Relaxed structures from a DFT study of Al on Si's site in a stack of amorphous SiO2 between Mo(110) electrodes with 1.8 more O per nm²

They can include metastable forms and reference structures, such as a clean host or a free molecule. Learned potentials proposed many of the starting structures, and made any amorphous part.

A periodic cell (AlMo80O88Si41), relaxed in r2SCAN:
210
Lattice="10.3305 0 0 -0.961 10.8722 0 0.6395 -0.0669 28.3016" pbc="T T T"
Mo 0.258 2.472 0.014
Mo 5.129 6.465 0.044
Mo 8.175 0.491 0.139
Mo 2.963 1.745 0.107
Mo 8.015 3.124 0.059
Mo 5.341 3.799 0.063
Mo 2.792 4.32 0.057
Mo 7.765 5.899 0.117
Mo 2.473 7.214 0.065
Mo -0.084 7.81 0.079
Mo 7.382 8.581 0.053
Mo -0.442 10.705 0.05
Mo 2.124 9.888 0.174
Mo 4.403 0.014 2.182
Mo 9.388 1.404 2.229
Mo 6.747 2.119 2.249
Mo 4.161 2.752 2.249
Mo 1.467 3.448 2.229
Mo 9.16 4.123 2.244
Mo 6.53 4.809 2.231
Mo 3.892 5.484 2.202
Mo 8.921 6.829 2.212
Mo 6.251 7.54 2.196
Mo 3.647 8.191 2.244
Mo 0.994 8.89 2.241
Mo 8.7 9.55 2.196
Mo 6.031 10.275 2.204
Mo 1.693 0.749 2.282
Mo 1.232 6.152 2.254
Mo 7.475 8.552 4.444
Mo 8.205 0.404 4.464
Mo 5.577 1.071 4.468
Mo 2.918 1.732 4.46
Mo 0.261 2.448 4.504
Mo 7.983 3.102 4.463
Mo 5.327 3.783 4.487
Mo 2.683 4.454 4.458
Mo 0.036 5.156 4.482
Mo 7.722 5.825 4.462
Mo 5.075 6.5 4.461
Mo 2.448 7.182 4.456
Mo -0.2 7.868 4.463
Mo 4.848 9.219 4.452
Mo 2.205 9.908 4.476
Mo -0.459 10.604 4.478
Mo 4.378 0.029 6.638
Mo 1.696 0.747 6.73
Mo 4.112 2.759 6.719
Mo 1.465 3.441 6.697
Mo 9.133 4.134 6.748
Mo 6.532 4.762 6.697
Mo 3.853 5.511 6.688
Mo 1.23 6.152 6.727
Mo 8.898 6.864 6.686
Mo 6.3 7.54 6.658
Mo 3.643 8.188 6.701
Mo 1.019 8.888 6.66
Mo 8.696 9.583 6.71
Mo 6.033 10.233 6.704
Mo 9.376 1.425 6.768
Mo 6.749 2.074 6.771
Mo 3.004 1.644 8.794
Mo -0.009 5.118 8.815
Mo 7.702 5.874 8.832
Mo 5.14 6.481 8.769
Mo 4.856 9.341 8.781
Mo 2.237 9.942 8.815
Mo 8.292 0.388 8.875
Mo 5.641 1.142 8.941
Mo 0.196 2.548 8.946
Mo 5.206 3.928 8.888
Mo -0.255 7.899 8.856
Mo -0.401 10.428 8.899
Mo 2.593 4.367 8.971
Mo 2.506 7.293 8.953
Mo 7.381 8.598 9.013
Mo 7.935 3.221 9.216
O 1.868 2.711 10.037
O 9.356 6.291 10.314
O 9.814 0.602 10.432
O 6.125 2.697 10.361
O 4.116 6.945 10.544
Si 1.193 8.633 10.82
Si 4.231 5.327 10.916
O 7.077 8.326 10.915
O 2.612 5.015 11.25
O 8.223 3.633 11.669
O 1.784 9.831 11.774
Al 6.389 3.593 11.933
Si 9.802 6.468 11.9
O 0.623 7.601 11.976
Si 9.817 0.351 12.064
O 5.182 4.828 12.112
O 0.201 5.089 12.38
Si 7.654 8.417 12.413
O 8.68 9.675 12.461
O 0.892 0.846 12.619
Si 1.765 4.671 12.594
O 8.505 7.033 12.715
O 8.677 1.236 12.757
O 4.095 9.841 12.933
O 2.02 3.132 12.98
Si 8.366 2.788 13.134
Si 2.508 10.09 13.19
O 6.8 2.89 13.481
O 6.478 8.692 13.495
Si 1.834 1.66 13.62
O 3.18 0.754 13.684
O 2.381 5.569 13.773
Si 5.144 9.381 14.09
O 9.384 3.265 14.335
O 2.007 9.055 14.352
O 5.411 10.744 14.919
O 4.389 8.308 15.044
O 1.163 1.886 15.087
Si 2.346 5.333 15.373
O 5.242 2.355 15.474
Si 0.136 3.075 15.564
Si 2.847 8.331 15.553
O 1.02 4.447 15.761
O 3.705 4.56 15.791
Si 6.193 1.107 15.919
O 2.31 6.849 15.957
O 7.685 1.594 16.276
Si 4.843 3.612 16.415
O 6.221 4.406 16.842
O 2.737 9.268 16.868
O 9.806 2.657 17.012
O 5.544 0.64 17.337
O 5.204 6.759 17.32
Si 8.676 1.58 17.541
O 0.315 9.877 17.642
O 9.308 0.113 17.777
O 4.225 2.969 17.774
Si 6.365 5.677 17.834
O 7.921 6.137 18.045
Si 1.87 9.97 18.02
O 3.175 0.646 18.331
Si 4.544 1.483 18.309
Si 9.348 10.029 18.587
Si 4.439 6.649 18.783
O 8.723 8.547 18.767
O 2.876 6.196 18.895
O 7.86 1.834 18.955
O 0.16 6.565 19.099
Si 8.896 6.97 19.085
O 5.554 5.521 19.286
O 2.114 9.193 19.397
O 4.679 8.075 19.467
O 5.299 1.606 19.735
Si 1.57 6.258 19.897
Si 6.827 1.153 20.038
O 5.863 10.393 20.049
O 9.742 10.688 20.032
O 8.31 6.712 20.564
Si 5.167 9.055 20.639
O 1.393 4.858 20.698
Si 2.273 8.917 20.969
O 1.949 7.33 21.062
O 7.188 1.634 21.535
O 6.3 8.298 21.505
O 3.776 9.332 21.465
Si -0.244 10.517 21.616
Si 7.325 7.065 21.776
O 1.137 9.696 21.799
Si 1.263 4.332 22.216
O 6.487 5.77 22.198
O 8.783 9.779 22.243
O 0.964 1.012 22.444
O 10.26 3.404 22.355
O 2.514 3.349 22.633
Si 7.422 1.541 23.116
O 8.197 7.446 23.089
Si 10.354 2.048 23.259
O 4.886 4.181 23.258
O 1.237 5.562 23.282
O 8.971 1.228 23.436
Si 5.767 5.478 23.598
Si 8.364 8.969 23.576
O 7.224 2.991 23.769
O 6.462 0.48 23.877
Si 3.561 3.512 23.855
O 4.841 6.694 24.09
O 7.033 9.371 24.406
O 9.644 9.089 24.568
O 0.5 2.532 24.741
O 4.333 9.111 24.717
O 3.991 2.233 24.755
O 6.824 5.233 24.828
Si 1.764 5.635 24.833
O 2.951 4.544 24.936
Si 5.638 10.081 24.881
O 2.441 7.124 25.065
Si 7.245 3.72 25.192
Si 4.026 7.577 25.16
O 0.475 5.066 25.711
O 8.662 3.548 25.971
O 6.08 3.077 26.148
Si 10.379 3.441 26.059
Si 9.756 9.013 26.147
Si 4.512 2.375 26.324
O 5.694 10.465 26.465
O 4.596 7.437 26.717
O 9.267 7.596 26.83
O 0.902 9.289 26.782
O 8.822 10.111 26.951
O 2.466 5.583 27.236
Mo 5.508 9.117 28.144
Mo 6.168 0.882 28.238
Mo 0.773 5.1 28.289

A periodic cell (AlMo80O88Si41), relaxed in r2SCAN:
210
Lattice="10.3305 0 0 -0.961 10.8722 0 0.6395 -0.0669 28.3016" pbc="T T T"
Mo 0.231 2.472 0.001
Mo 7.991 3.114 0.046
Mo 2.766 4.31 0.044
Mo 5.103 6.461 0.033
Mo 7.368 8.568 0.046
Mo 8.146 0.485 0.131
Mo 2.942 1.735 0.089
Mo 5.312 3.79 0.055
Mo 7.728 5.884 0.12
Mo 2.45 7.212 0.051
Mo -0.119 7.781 0.084
Mo -0.464 10.72 0.052
Mo 2.091 9.872 0.151
Mo 4.373 0.006 2.171
Mo 9.355 1.396 2.22
Mo 6.716 2.107 2.234
Mo 4.125 2.74 2.24
Mo 1.439 3.436 2.218
Mo 9.13 4.114 2.234
Mo 6.5 4.801 2.222
Mo 3.86 5.48 2.184
Mo 8.893 6.821 2.211
Mo 6.22 7.533 2.186
Mo 3.614 8.182 2.231
Mo 0.969 8.883 2.232
Mo 8.666 9.532 2.187
Mo 6 10.265 2.188
Mo 1.658 0.737 2.27
Mo 1.201 6.143 2.252
Mo 8.171 0.382 4.449
Mo 7.944 3.095 4.45
Mo 2.649 4.445 4.448
Mo 7.687 5.817 4.45
Mo 5.037 6.495 4.447
Mo 2.413 7.169 4.446
Mo 7.444 8.546 4.431
Mo 4.81 9.207 4.444
Mo 5.535 1.054 4.451
Mo 2.889 1.72 4.453
Mo 0.231 2.438 4.486
Mo 5.282 3.78 4.458
Mo 0.009 5.142 4.472
Mo -0.241 7.854 4.462
Mo 2.163 9.892 4.462
Mo -0.482 10.588 4.46
Mo 4.333 0.027 6.645
Mo 6.255 7.517 6.637
Mo 1.656 0.729 6.713
Mo 9.366 1.395 6.718
Mo 6.696 2.069 6.692
Mo 4.048 2.761 6.711
Mo 1.434 3.425 6.688
Mo 9.094 4.136 6.732
Mo 6.461 4.769 6.667
Mo 3.797 5.481 6.681
Mo 1.185 6.135 6.721
Mo 8.864 6.85 6.673
Mo 3.595 8.191 6.685
Mo 0.978 8.879 6.652
Mo 8.651 9.558 6.732
Mo 6.018 10.216 6.707
Mo 5.035 6.531 8.714
Mo 5.548 1.041 8.786
Mo 2.968 1.653 8.813
Mo -0.037 5.096 8.812
Mo 4.772 9.265 8.803
Mo 2.119 9.917 8.825
Mo 8.174 0.562 8.885
Mo 0.217 2.547 8.925
Mo 7.895 3.055 8.863
Mo 7.613 5.922 8.909
Mo 2.391 7.284 8.931
Mo -0.308 7.856 8.899
Mo -0.437 10.412 8.897
Mo 5.251 3.969 8.951
Mo 2.63 4.384 9.003
Mo 7.344 8.519 8.95
O 1.861 2.751 10.062
O 9.839 0.751 10.343
O 6.959 4.205 10.304
O 9.285 6.235 10.302
O 4.003 7.141 10.462
O 6.998 8.757 10.838
Si 4.284 5.567 10.948
Si 1.082 8.491 10.929
O 2.758 5.024 11.28
O 1.694 9.683 11.874
Si 9.814 0.799 11.995
Si 9.602 6.283 11.979
O 0.581 7.363 11.989
Al 6.709 4.525 12.06
O 5.261 5.43 12.212
O 0.343 4.955 12.267
Si 7.601 8.78 12.338
O 9.168 2.228 12.403
O 8.418 5.025 12.516
O 8.227 10.289 12.537
O 0.965 0.856 12.581
Si 1.878 4.653 12.601
O 8.545 7.485 12.552
O 2.196 3.125 13.03
O 4.028 9.837 12.963
O 7.004 3.27 13.24
Si 8.599 3.477 13.284
Si 2.446 10.024 13.262
O 6.416 8.717 13.439
Si 1.858 1.669 13.636
O 3.138 0.683 13.78
O 2.378 5.579 13.815
Si 5.145 9.444 14.076
O 2.011 9.002 14.459
O 9.416 3.609 14.675
O 6.494 -0.031 14.796
O 1.093 1.923 15.059
O 4.456 8.422 15.125
O 5.532 2.458 15.374
Si 2.507 5.335 15.403
Si 2.922 8.336 15.637
Si 0.253 3.155 15.737
O 3.935 4.618 15.665
Si 6.36 1.144 15.864
O 1.274 4.412 15.962
O 2.472 6.829 16.024
O 7.857 1.549 16.3
Si 5.052 3.678 16.324
O 6.394 4.488 16.815
O 2.803 9.22 16.981
O 5.609 0.663 17.221
O 9.926 2.679 17.166
O 5.298 6.81 17.337
Si 8.779 1.586 17.618
O 4.377 3.018 17.646
Si 6.469 5.736 17.839
O 0.391 9.791 17.764
O 9.425 0.135 17.885
O 3.188 0.747 18.112
O 8.015 6.205 18.065
Si 1.947 10.027 18.063
Si 4.599 1.514 18.175
Si 9.435 10.033 18.701
Si 4.521 6.666 18.792
O 2.959 6.205 18.886
O 8.758 8.582 18.921
O 7.881 1.838 18.979
O 0.243 6.615 19.081
Si 8.977 6.994 19.139
O 5.644 5.536 19.277
O 4.726 8.074 19.518
O 2.319 9.496 19.523
O 5.29 1.573 19.636
Si 1.649 6.295 19.876
Si 6.809 1.164 20.029
O 5.897 10.407 20.078
O -0.452 10.715 20.115
O 8.419 6.643 20.613
O 1.454 4.906 20.685
Si 5.248 9.051 20.679
O 2.016 7.409 20.996
Si 2.386 8.986 21.038
O 7.073 1.691 21.532
O 6.431 8.302 21.481
O 3.899 9.294 21.581
Si -0.145 10.516 21.7
Si 7.407 7.041 21.792
O 1.24 9.705 21.913
Si 1.295 4.352 22.19
O 6.514 5.779 22.202
O 10.302 3.406 22.298
O 8.864 9.76 22.262
O 1.029 1.013 22.53
O 2.542 3.37 22.612
Si 7.404 1.568 23.094
O 8.247 7.431 23.122
Si 10.355 2.068 23.232
O 8.967 1.243 23.311
O 4.907 4.191 23.263
O 1.247 5.578 23.259
Si 5.777 5.497 23.595
Si 8.399 8.963 23.586
O 7.25 3.006 23.785
Si 3.572 3.526 23.846
O 6.479 0.496 23.883
O 4.837 6.708 24.069
O 7.053 9.381 24.389
O 9.671 9.101 24.585
O 3.985 2.24 24.743
O 0.436 2.563 24.726
O 4.349 9.12 24.716
O 6.825 5.258 24.833
Si 1.76 5.648 24.816
O 2.947 4.555 24.922
Si 5.657 10.088 24.876
O 2.439 7.136 25.051
Si 4.025 7.586 25.147
Si 7.233 3.743 25.201
O 0.461 5.085 25.682
O 8.64 3.58 26.001
O 6.056 3.101 26.138
Si 10.359 3.469 26.053
Si 9.762 9.02 26.162
Si 4.499 2.378 26.315
O 5.71 10.465 26.462
O 4.583 7.427 26.704
O 9.267 7.598 26.822
O 0.902 9.303 26.808
O 8.803 10.105 26.952
O 2.444 5.574 27.227
Mo 5.477 9.11 28.138
Mo 6.131 0.873 28.23
Mo 0.75 5.098 28.286

A periodic cell (AlMo80O88Si41), relaxed in r2SCAN:
210
Lattice="10.3305 0 0 -0.961 10.8722 0 0.6395 -0.0669 28.3016" pbc="T T T"
Mo 0.214 2.456 0.004
Mo 0.095 5.152 0.001
Mo 5.084 6.452 0.049
Mo 8.129 0.474 0.138
Mo 2.918 1.724 0.1
Mo 7.973 3.1 0.059
Mo 5.295 3.779 0.068
Mo 2.751 4.302 0.055
Mo 7.717 5.876 0.127
Mo 2.431 7.19 0.055
Mo -0.125 7.777 0.097
Mo 7.349 8.555 0.064
Mo -0.487 10.697 0.06
Mo 2.079 9.858 0.166
Mo 4.361 -0.005 2.18
Mo 9.342 1.387 2.232
Mo 6.703 2.096 2.25
Mo 4.116 2.732 2.249
Mo 1.423 3.425 2.227
Mo 9.115 4.104 2.247
Mo 6.486 4.788 2.231
Mo 3.847 5.467 2.201
Mo 8.876 6.81 2.221
Mo 6.206 7.522 2.198
Mo 3.601 8.171 2.245
Mo 0.957 8.871 2.239
Mo 8.656 9.529 2.202
Mo 5.989 10.255 2.204
Mo 1.652 0.729 2.279
Mo 1.19 6.129 2.261
Mo 7.427 8.533 4.448
Mo 8.161 0.377 4.461
Mo 5.529 1.047 4.466
Mo 2.875 1.704 4.454
Mo 0.216 2.424 4.497
Mo 7.931 3.088 4.463
Mo 5.277 3.763 4.478
Mo 2.64 4.431 4.457
Mo -0.007 5.134 4.474
Mo 7.674 5.806 4.471
Mo 5.03 6.477 4.46
Mo 2.402 7.163 4.455
Mo -0.25 7.847 4.468
Mo 4.801 9.195 4.453
Mo 2.16 9.886 4.476
Mo -0.501 10.578 4.472
Mo 4.336 -0.002 6.641
Mo 1.655 0.724 6.724
Mo 9.339 1.395 6.741
Mo 4.069 2.731 6.721
Mo 1.418 3.417 6.671
Mo 9.079 4.121 6.747
Mo 6.48 4.761 6.718
Mo 3.81 5.49 6.681
Mo 1.18 6.133 6.719
Mo 8.852 6.85 6.685
Mo 6.253 7.518 6.663
Mo 3.607 8.159 6.696
Mo 0.975 8.866 6.665
Mo 8.661 9.557 6.718
Mo 5.996 10.21 6.708
Mo 6.691 2.047 6.75
Mo 8.255 0.417 8.838
Mo 2.948 1.596 8.793
Mo -0.037 5.114 8.768
Mo 5.057 6.44 8.794
Mo 4.826 9.312 8.789
Mo 2.195 9.907 8.811
Mo 0.139 2.495 8.945
Mo 5.091 3.824 8.872
Mo 2.499 4.307 8.944
Mo 7.53 5.857 8.931
Mo -0.25 7.91 8.882
Mo 7.367 8.52 8.942
Mo -0.417 10.424 8.924
Mo 5.609 1.108 8.959
Mo 2.465 7.271 8.963
Mo 7.887 3.149 9.059
O 1.814 2.677 10.045
O 9.429 6.337 10.303
O 9.935 0.747 10.439
O 6.125 2.631 10.386
O 7.672 4.583 10.53
O 3.964 6.822 10.576
Si 4.01 5.204 10.924
O 6.986 8.377 10.869
Si 1.246 8.481 10.893
O 2.382 4.95 11.381
Al 6.489 3.94 11.667
Si 9.732 6.517 11.883
O 0.798 7.287 12.046
O 1.704 9.655 11.956
Si 9.802 0.657 12.067
O 4.988 4.712 12.108
Si 7.542 8.617 12.337
O 9.185 2.116 12.51
O 10.148 4.842 12.507
O 8.091 10.155 12.451
Si 1.57 4.521 12.683
O 8.581 7.347 12.658
O 0.808 0.561 12.948
O 1.756 2.968 13.017
O 4.069 9.833 13.015
O 7.54 3.989 13.097
Si 9.038 3.542 13.265
Si 2.484 10.018 13.306
O 6.4 8.561 13.477
O 3.17 0.705 13.769
Si 1.777 1.526 13.781
O 2.004 5.41 13.924
Si 5.207 9.43 14.1
O 2.071 9.035 14.549
O 6.687 -0.024 14.701
O 9.67 3.549 14.752
O 5.734 2.49 15.201
O 4.517 8.506 15.229
O 1.256 1.843 15.293
O 3.987 4.575 15.448
Si 2.516 5.263 15.451
Si 2.983 8.328 15.702
Si 6.478 1.146 15.773
Si 0.402 3.088 15.928
O 2.576 6.783 15.978
Si 5.128 3.674 16.148
O 1.418 4.331 16.229
O 7.934 1.544 16.33
O 6.405 4.518 16.723
O 5.607 0.641 17.041
O 2.814 9.095 17.106
O 9.975 2.636 17.301
O 5.267 6.801 17.328
O 4.4 2.975 17.42
Si 8.809 1.536 17.683
Si 6.444 5.723 17.801
O 0.411 9.722 17.834
O 9.442 0.077 17.915
O 3.196 0.727 17.963
Si 4.608 1.492 18.008
O 7.984 6.191 18.05
Si 1.962 10.011 18.105
Si 4.494 6.624 18.783
Si 9.443 9.981 18.752
O 2.933 6.162 18.854
O 7.884 1.781 19.016
O 0.211 6.55 19.049
O 8.747 8.539 18.959
Si 8.952 6.946 19.143
O 5.615 5.473 19.227
O 5.278 1.572 19.475
O 4.689 8.014 19.545
O 2.371 9.66 19.608
Si 1.623 6.267 19.846
Si 6.744 1.138 20.015
O 5.811 10.382 20.075
O -0.449 10.678 20.153
O 8.4 6.575 20.613
O 1.462 4.896 20.687
Si 5.221 9.005 20.694
O 1.965 7.436 20.909
Si 2.378 8.993 21.066
O 6.448 8.284 21.448
O 6.919 1.683 21.522
O 3.895 9.215 21.635
Si -0.153 10.485 21.745
Si 7.391 7.005 21.788
O 1.232 9.674 21.969
Si 1.292 4.336 22.191
O 6.465 5.766 22.189
O 10.296 3.394 22.271
O 8.854 9.72 22.282
O 1.01 0.991 22.556
O 2.53 3.347 22.615
Si 7.343 1.554 23.071
O 8.224 7.391 23.121
O 8.917 1.234 23.186
Si 10.309 2.056 23.207
O 4.887 4.168 23.271
O 1.244 5.564 23.255
Si 5.749 5.48 23.597
Si 8.374 8.921 23.6
O 7.232 2.979 23.793
O 6.457 0.467 23.878
Si 3.554 3.501 23.857
O 4.812 6.689 24.075
O 7.025 9.35 24.385
O 9.643 9.051 24.6
O 0.349 2.537 24.712
O 4.325 9.1 24.722
O 3.965 2.215 24.751
O 6.815 5.244 24.816
Si 1.741 5.627 24.824
O 2.924 4.53 24.928
Si 5.634 10.066 24.883
O 2.418 7.115 25.054
Si 7.208 3.729 25.205
Si 4.002 7.568 25.158
O 0.435 5.06 25.668
O 8.607 3.576 26.016
O 6.022 3.105 26.136
Si 10.326 3.45 26.055
Si 9.734 8.99 26.178
Si 4.478 2.362 26.328
O 5.695 10.45 26.462
O 4.561 7.411 26.712
O 9.236 7.571 26.843
O 0.877 9.277 26.812
O 8.784 10.089 26.957
O 2.418 5.559 27.227
Mo 6.12 0.866 28.246
Mo 5.46 9.103 28.152

A periodic cell (AlMo80O88Si41), relaxed in r2SCAN:
210
Lattice="10.3305 0 0 -0.961 10.8722 0 0.6395 -0.0669 28.3016" pbc="T T T"
Mo 0.241 2.468 0.022
Mo 8.156 0.491 0.146
Mo 2.954 1.74 0.108
Mo 8.001 3.123 0.061
Mo 5.328 3.798 0.073
Mo 2.774 4.308 0.059
Mo 7.746 5.895 0.13
Mo 5.105 6.465 0.054
Mo 2.451 7.21 0.071
Mo -0.11 7.805 0.085
Mo 7.372 8.577 0.061
Mo -0.459 10.709 0.057
Mo 2.102 9.882 0.177
Mo 4.382 0.01 2.19
Mo 9.369 1.404 2.234
Mo 4.141 2.749 2.249
Mo 1.455 3.445 2.235
Mo 6.51 4.808 2.238
Mo 3.875 5.486 2.211
Mo 8.899 6.827 2.224
Mo 6.23 7.538 2.204
Mo 8.676 9.549 2.202
Mo 6.01 10.268 2.212
Mo 1.678 0.745 2.29
Mo 6.726 2.113 2.258
Mo 9.139 4.119 2.25
Mo 1.209 6.149 2.259
Mo 3.625 8.188 2.252
Mo 0.974 8.89 2.251
Mo 8.177 0.393 4.476
Mo 5.548 1.068 4.468
Mo 2.897 1.726 4.476
Mo 0.233 2.442 4.508
Mo 7.956 3.101 4.466
Mo 5.303 3.781 4.497
Mo 2.665 4.448 4.459
Mo 0.012 5.155 4.486
Mo 7.692 5.828 4.477
Mo 5.05 6.499 4.479
Mo 2.422 7.182 4.457
Mo -0.233 7.872 4.471
Mo 7.452 8.537 4.458
Mo 4.824 9.217 4.464
Mo 2.181 9.903 4.486
Mo -0.486 10.598 4.487
Mo 4.364 0.019 6.678
Mo 1.671 0.753 6.736
Mo 4.087 2.758 6.727
Mo 1.444 3.448 6.702
Mo 9.11 4.135 6.731
Mo 6.503 4.769 6.708
Mo 3.821 5.502 6.71
Mo 1.19 6.155 6.7
Mo 8.857 6.86 6.707
Mo 6.253 7.55 6.711
Mo 3.606 8.188 6.707
Mo 0.982 8.901 6.671
Mo 8.656 9.584 6.726
Mo 6.009 10.225 6.688
Mo 9.359 1.424 6.775
Mo 6.743 2.059 6.765
Mo 2.967 1.697 8.82
Mo 5.242 3.799 8.838
Mo -0.015 5.13 8.796
Mo 2.163 10.029 8.833
Mo 8.231 0.326 8.908
Mo 5.622 1.07 8.932
Mo 0.195 2.565 8.925
Mo 7.684 5.82 8.881
Mo 5.066 6.439 8.872
Mo 2.398 7.263 8.903
Mo -0.285 7.903 8.867
Mo 4.817 9.262 8.915
Mo -0.442 10.45 8.922
Mo 2.62 4.454 8.968
Mo 7.338 8.613 9.014
Mo 7.918 3.211 9.123
O 1.84 2.792 10.045
O 4.025 7.808 10.04
O 6.216 2.601 10.348
O 9.367 6.285 10.318
O 9.744 0.569 10.467
Si 1.046 8.728 10.808
Si 4.455 5.089 10.881
O 7.154 8.271 10.938
O 2.808 5.179 11.259
O 1.929 9.799 11.685
O 8.312 3.541 11.782
Si 9.861 6.451 11.893
Al 6.498 3.383 11.975
O 0.647 7.627 11.965
Si 9.9 0.308 12.088
O 5.241 4.561 12.173
O 0.335 5.093 12.304
Si 7.739 8.382 12.429
O 1.012 0.844 12.515
O 8.799 9.621 12.473
Si 1.903 4.708 12.551
O 8.576 6.988 12.745
O 8.83 1.149 12.918
O 2.157 3.15 12.876
O 4.206 9.84 12.906
Si 2.614 10.086 13.125
Si 8.456 2.701 13.225
Si 1.944 1.679 13.522
O 6.876 2.681 13.535
O 6.571 8.693 13.515
O 3.283 0.758 13.588
O 2.446 5.568 13.787
Si 5.231 9.388 14.091
O 2.088 9.067 14.291
O 9.453 3.276 14.392
O 5.477 10.749 14.927
O 1.277 1.909 14.994
O 4.451 8.318 15.033
Si 2.407 5.345 15.385
O 5.269 2.364 15.478
Si 2.901 8.351 15.52
Si 0.244 3.053 15.568
O 1.103 4.437 15.791
O 3.771 4.591 15.81
Si 6.251 1.131 15.904
O 2.357 6.874 15.94
O 7.738 1.633 16.275
Si 4.885 3.616 16.43
O 2.767 9.298 16.826
O 6.271 4.389 16.864
O 9.929 2.58 17.007
O 5.606 0.656 17.327
O 5.252 6.746 17.32
Si 8.74 1.561 17.529
O 0.353 9.911 17.629
O 9.314 0.067 17.753
O 4.253 2.966 17.779
Si 6.411 5.668 17.846
Si 1.911 9.972 18.004
O 7.968 6.121 18.053
Si 4.604 1.484 18.308
O 3.245 0.631 18.355
Si 9.381 10.021 18.574
Si 4.48 6.644 18.781
O 8.785 8.528 18.756
O 2.919 6.183 18.893
O 7.942 1.827 18.954
O 0.2 6.542 19.107
Si 8.94 6.955 19.092
O 5.597 5.524 19.296
O 2.133 9.156 19.364
O 4.713 8.078 19.451
O 5.372 1.625 19.725
Si 1.615 6.243 19.899
Si 6.893 1.153 20.027
O 5.906 10.392 20.032
O 9.752 10.689 20.021
O 8.338 6.714 20.569
Si 5.198 9.061 20.622
O 1.436 4.845 20.701
Si 2.3 8.911 20.943
O 1.995 7.322 21.059
O 3.799 9.347 21.433
O 7.246 1.621 21.531
O 6.322 8.3 21.498
Si -0.227 10.51 21.604
Si 7.342 7.064 21.773
O 1.158 9.691 21.766
Si 1.287 4.319 22.217
O 6.494 5.775 22.194
O 8.804 9.771 22.238
O 0.981 0.999 22.442
O 10.283 3.39 22.353
O 2.534 3.335 22.641
Si 7.446 1.529 23.117
O 8.209 7.444 23.09
Si 10.375 2.037 23.262
O 4.901 4.18 23.267
O 1.254 5.551 23.279
O 8.993 1.218 23.454
Si 5.783 5.479 23.599
Si 8.376 8.967 23.574
O 7.231 2.976 23.772
O 6.476 0.468 23.866
Si 3.577 3.507 23.863
O 4.854 6.687 24.104
O 7.042 9.365 24.404
O 9.65 9.093 24.574
O 0.517 2.527 24.744
O 4.339 9.104 24.713
O 4.003 2.226 24.761
O 6.852 5.231 24.817
Si 1.772 5.626 24.834
O 2.961 4.537 24.943
Si 5.645 10.074 24.878
O 2.447 7.116 25.065
Si 7.253 3.715 25.189
Si 4.029 7.572 25.164
O 0.477 5.057 25.704
O 8.667 3.534 25.973
O 6.077 3.097 26.149
Si 10.385 3.434 26.058
Si 9.745 9.016 26.154
Si 4.521 2.372 26.33
O 5.693 10.46 26.462
O 4.587 7.438 26.726
O 9.254 7.597 26.831
O 0.889 9.291 26.797
O 8.806 10.111 26.956
O 2.454 5.577 27.243
Mo 6.15 0.874 28.234
Mo 5.491 9.115 28.153
Mo 0.758 5.1 28.297
